Relaxed structures: Y2VAsO8

In Y2VAsO8, a fraction x of the Y atoms was replaced by Sc. Every composition used one cell of 12 atoms with 2 of these sites, and the atoms and the lattice relaxed.

Y2VAsO8 (I-4m2), relaxed in HSE06 (VASP):
{"group": "I-4m2", "cell": {"a": 7.095, "c": 6.284}, "sites": [["As", "2c", 0, 0.5, 0.25], ["O", "8i", 0, 0.1831, 0.674], ["O", "8i", 0, 0.3187, 0.0756], ["V", "2b", 0, 0, 0.5], ["Y", "2a", 0, 0, 0], ["Y", "2d", 0, 0.5, 0.75]]}

Y2VAsO8 (I-4m2), relaxed in LDA+U (VASP):
{"group": "I-4m2", "cell": {"a": 7.021, "c": 6.246}, "sites": [["As", "2c", 0, 0.5, 0.25], ["O", "8i", 0, 0.1854, 0.6784], ["O", "8i", 0, 0.3168, 0.0723], ["V", "2b", 0, 0, 0.5], ["Y", "2a", 0, 0, 0], ["Y", "2d", 0, 0.5, 0.75]]}

Y2VAsO8 (I-4m2), relaxed in mBEEF (VASP):
{"group": "I-4m2", "cell": {"a": 7.126, "c": 6.317}, "sites": [["As", "2c", 0, 0.5, 0.25], ["O", "8i", 0, 0.1831, 0.674], ["O", "8i", 0, 0.3191, 0.0762], ["V", "2b", 0, 0, 0.5], ["Y", "2a", 0, 0, 0], ["Y", "2d", 0, 0.5, 0.75]]}

Y2VAsO8 (I-4m2), relaxed in revTPSS (VASP):
{"group": "I-4m2", "cell": {"a": 7.145, "c": 6.318}, "sites": [["As", "2c", 0, 0.5, 0.25], ["O", "8i", 0, 0.1844, 0.6768], ["O", "8i", 0, 0.318, 0.0732], ["V", "2b", 0, 0, 0.5], ["Y", "2a", 0, 0, 0], ["Y", "2d", 0, 0.5, 0.75]]}

YScVAsO8 (I-4m2), relaxed in PBEsol (GPAW):
{"group": "I-4m2", "cell": {"a": 6.937, "c": 6.167}, "sites": [["As", "2c", 0, 0.5, 0.25], ["O", "8i", 0, 0.1827, 0.6841], ["O", "8i", 0, 0.3106, 0.0715], ["Sc", "2a", 0, 0, 0], ["V", "2b", 0, 0, 0.5], ["Y", "2d", 0, 0.5, 0.75]]}

YScVAsO8 (I-4m2), relaxed in r2SCAN (VASP):
{"group": "I-4m2", "cell": {"a": 6.959, "c": 6.206}, "sites": [["As", "2c", 0, 0.5, 0.25], ["O", "8i", 0, 0.1825, 0.6832], ["O", "8i", 0, 0.3119, 0.0753], ["Sc", "2a", 0, 0, 0], ["V", "2b", 0, 0, 0.5], ["Y", "2d", 0, 0.5, 0.75]]}

YScVAsO8 (I-4m2), relaxed in LDA+U (VASP):
{"group": "I-4m2", "cell": {"a": 6.877, "c": 6.146}, "sites": [["As", "2c", 0, 0.5, 0.25], ["O", "8i", 0, 0.1833, 0.6874], ["O", "8i", 0, 0.3101, 0.0721], ["Sc", "2a", 0, 0, 0], ["V", "2b", 0, 0, 0.5], ["Y", "2d", 0, 0.5, 0.75]]}

YScVAsO8 (I-4m2), relaxed in mBEEF (VASP):
{"group": "I-4m2", "cell": {"a": 6.995, "c": 6.216}, "sites": [["As", "2c", 0, 0.5, 0.25], ["O", "8i", 0, 0.1816, 0.682], ["O", "8i", 0, 0.3132, 0.0758], ["Sc", "2a", 0, 0, 0], ["V", "2b", 0, 0, 0.5], ["Y", "2d", 0, 0.5, 0.75]]}

YScVAsO8 (I-4m2), relaxed in revTPSS (VASP):
{"group": "I-4m2", "cell": {"a": 7.002, "c": 6.217}, "sites": [["As", "2c", 0, 0.5, 0.25], ["O", "8i", 0, 0.1827, 0.6854], ["O", "8i", 0, 0.3117, 0.0728], ["Sc", "2a", 0, 0, 0], ["V", "2b", 0, 0, 0.5], ["Y", "2d", 0, 0.5, 0.75]]}

Sc2VAsO8 (I-4m2), relaxed in PBEsol (GPAW):
{"group": "I-4m2", "cell": {"a": 6.757, "c": 6.099}, "sites": [["As", "2c", 0, 0.5, 0.25], ["O", "8i", 0, 0.1915, 0.6815], ["O", "8i", 0, 0.3113, 0.0636], ["Sc", "2a", 0, 0, 0], ["Sc", "2d", 0, 0.5, 0.75], ["V", "2b", 0, 0, 0.5]]}

Sc2VAsO8 (I-4m2), relaxed in r2SCAN (VASP):
{"group": "I-4m2", "cell": {"a": 6.771, "c": 6.139}, "sites": [["As", "2c", 0, 0.5, 0.25], ["O", "8i", 0, 0.1914, 0.6807], ["O", "8i", 0, 0.3122, 0.068], ["Sc", "2a", 0, 0, 0], ["Sc", "2d", 0, 0.5, 0.75], ["V", "2b", 0, 0, 0.5]]}

Sc2VAsO8 (I-4m2), relaxed in mBEEF (VASP):
{"group": "I-4m2", "cell": {"a": 6.827, "c": 6.129}, "sites": [["As", "2c", 0, 0.5, 0.25], ["O", "8i", 0, 0.1893, 0.6805], ["O", "8i", 0, 0.3141, 0.0678], ["Sc", "2a", 0, 0, 0], ["Sc", "2d", 0, 0.5, 0.75], ["V", "2b", 0, 0, 0.5]]}

Sc2VAsO8 (I-4m2), relaxed in revTPSS (VASP):
{"group": "I-4m2", "cell": {"a": 6.818, "c": 6.147}, "sites": [["As", "2c", 0, 0.5, 0.25], ["O", "8i", 0, 0.1914, 0.6829], ["O", "8i", 0, 0.3125, 0.0649], ["Sc", "2a", 0, 0, 0], ["Sc", "2d", 0, 0.5, 0.75], ["V", "2b", 0, 0, 0.5]]}
